Relaxed structures: Cmcm CaAg(001) on R-3m Sb(0001)

5 cells of CaAg(001) on 7 of Sb(0001), with [510] along [41-50]; the film is strained by +1.6% and −0.3% in the plane and −0.6% along its normal. The learned potential PET-MAD placed the film on the substrate, for up to three pairs of terminations. DFT then relaxed up to 6 Å on each side of the interface, with the rest of the substrate held and the rest of the film rigid, and the same atoms of each slab alone.

The interface (25 Ag, 25 Ca and 56 Sb atoms), relaxed in r2SCAN+rVV10:
106
Lattice="-2.1648 11.2488 0 -8.6593 -7.4992 0 0 0 38.4" pbc="T T F"
Sb -8.659 -7.494 7.061
Sb -6.494 -3.744 7.061
Sb -8.659 0.005 7.061
Sb -4.329 0.005 7.061
Sb -6.494 3.755 7.061
Sb -2.164 3.755 7.061
Sb -4.329 7.504 7.061
Sb -8.656 -2.495 8.563
Sb -4.327 -2.495 8.563
Sb -6.492 1.255 8.563
Sb -2.162 1.255 8.563
Sb -8.656 5.004 8.563
Sb -4.327 5.004 8.563
Sb -2.162 8.754 8.563
Sb -8.654 -4.996 10.882
Sb -6.49 -1.246 10.882
Sb -2.16 -1.246 10.882
Sb -8.654 2.503 10.882
Sb -4.325 2.503 10.882
Sb -6.49 6.253 10.882
Sb -2.16 6.253 10.882
Sb -6.495 -3.75 12.372
Sb -8.659 0 12.372
Sb -4.33 0 12.372
Sb 0 0 12.372
Sb -6.495 3.75 12.372
Sb -2.165 3.75 12.372
Sb -4.33 7.499 12.372
Sb -8.659 -2.5 14.634
Sb -4.33 -2.5 14.634
Sb -6.495 1.25 14.634
Sb -2.165 1.25 14.634
Sb -8.659 5 14.634
Sb -4.33 5 14.634
Sb -2.165 8.749 14.634
Sb -8.676 -4.98 16.148
Sb -6.489 -1.264 16.133
Sb -8.656 2.491 16.131
Sb -2.168 6.237 16.141
Sb -2.17 -1.203 16.196
Sb -4.257 2.519 16.184
Sb -6.518 6.269 16.165
Sb -4.491 0.005 18.227
Sb -4.279 7.444 18.226
Sb -8.626 -7.42 18.29
Sb -2.07 3.943 18.534
Sb -6.559 -4.036 18.663
Sb -6.744 2.123 18.92
Sb -8.597 -0.081 19.416
Sb -4.306 -2.523 19.645
Sb -2.251 1.264 19.611
Sb -4.617 4.935 19.558
Sb -2.333 8.916 19.86
Sb -8.314 4.606 19.968
Sb -8.116 -3.451 21.136
Sb -5.319 1.972 21.462
Ca -2.638 3.94 21.906
Ca -5.894 -1.142 22.032
Ca -4.847 7.328 21.996
Ca -8.63 -6.389 22.052
Ag -8.986 -1.011 22.149
Ca -8.383 1.978 22.091
Ag -5.753 -4.577 22.162
Ag -6.057 4.568 22.172
Ag -2.965 0.597 22.285
Ag -2.922 9.515 22.476
Ca -8.113 -3.195 24.411
Ag -4.917 -3.119 24.454
Ag -7.613 -0.07 24.488
Ca -5.069 2.041 24.533
Ag -1.888 2.108 24.48
Ag -4.483 5.213 24.47
Ag -10.109 2.977 24.584
Ca -2.034 7.329 24.587
Ca -7.677 5.025 24.686
Ca -2.52 -0.991 24.751
Ca -8.658 -6.293 26.863
Ag -6.177 -4.178 26.863
Ag -8.775 -1.179 26.863
Ca -5.627 -1.043 26.863
Ag -3.146 1.071 26.863
Ca -8.225 1.956 26.863
Ag -5.744 4.071 26.863
Ca -2.596 4.206 26.863
Ca -5.194 7.206 26.863
Ag -2.713 9.32 26.863
Ca -8.088 -3.197 29.153
Ag -4.899 -3.05 29.166
Ca -2.459 -0.947 29.153
Ag -7.497 -0.051 29.166
Ca -5.057 2.052 29.153
Ag -1.869 2.199 29.166
Ag -10.095 2.949 29.166
Ca -7.655 5.052 29.153
Ag -4.466 5.199 29.166
Ca -2.027 7.302 29.153
Ca -8.694 -6.339 31.394
Ag -6.255 -4.236 31.379
Ag -8.853 -1.236 31.379
Ca -5.663 -1.089 31.394
Ag -3.225 1.013 31.379
Ca -8.261 1.91 31.394
Ag -5.822 4.013 31.379
Ca -2.632 4.16 31.394
Ca -5.23 7.16 31.394
Ag -2.792 9.262 31.379

The strained slab of Cmcm CaAg(001) alone (25 Ag and 25 Ca atoms), relaxed in r2SCAN+rVV10:
50
Lattice="-2.1648 11.2488 0 -8.6593 -7.4992 0 0 0 22.4" pbc="T T F"
Ca -8.73 -6.349 6.641
Ca -5.7 -1.1 6.641
Ca -8.297 1.9 6.641
Ca -2.669 4.15 6.641
Ca -5.267 7.149 6.641
Ag -6.288 -4.233 6.677
Ag -8.886 -1.233 6.677
Ag -3.257 1.016 6.677
Ag -5.855 4.016 6.677
Ag -2.824 9.265 6.677
Ca -8.122 -3.199 8.91
Ag -4.934 -3.064 8.873
Ca -2.494 -0.949 8.91
Ag -7.532 -0.065 8.873
Ca -5.092 2.051 8.91
Ag -1.903 2.185 8.873
Ag -10.13 2.935 8.873
Ca -7.689 5.05 8.91
Ag -4.501 5.185 8.873
Ca -2.061 7.3 8.91
Ca -8.688 -6.295 11.2
Ag -6.207 -4.181 11.2
Ag -8.805 -1.181 11.2
Ca -5.657 -1.046 11.2
Ag -3.176 1.068 11.2
Ca -8.255 1.954 11.2
Ag -5.774 4.068 11.2
Ca -2.626 4.203 11.2
Ca -5.224 7.203 11.2
Ag -2.743 9.317 11.2
Ca -8.118 -3.2 13.489
Ag -4.929 -3.053 13.502
Ca -2.49 -0.95 13.489
Ag -7.527 -0.053 13.502
Ca -5.087 2.05 13.489
Ag -1.899 2.196 13.502
Ag -10.125 2.946 13.502
Ca -7.685 5.049 13.489
Ag -4.497 5.196 13.502
Ca -2.057 7.299 13.489
Ca -8.724 -6.341 15.731
Ag -6.285 -4.239 15.715
Ag -8.883 -1.239 15.715
Ca -5.693 -1.092 15.731
Ag -3.255 1.011 15.715
Ca -8.291 1.908 15.731
Ag -5.853 4.01 15.715
Ca -2.662 4.157 15.731
Ca -5.26 7.157 15.731
Ag -2.822 9.26 15.715
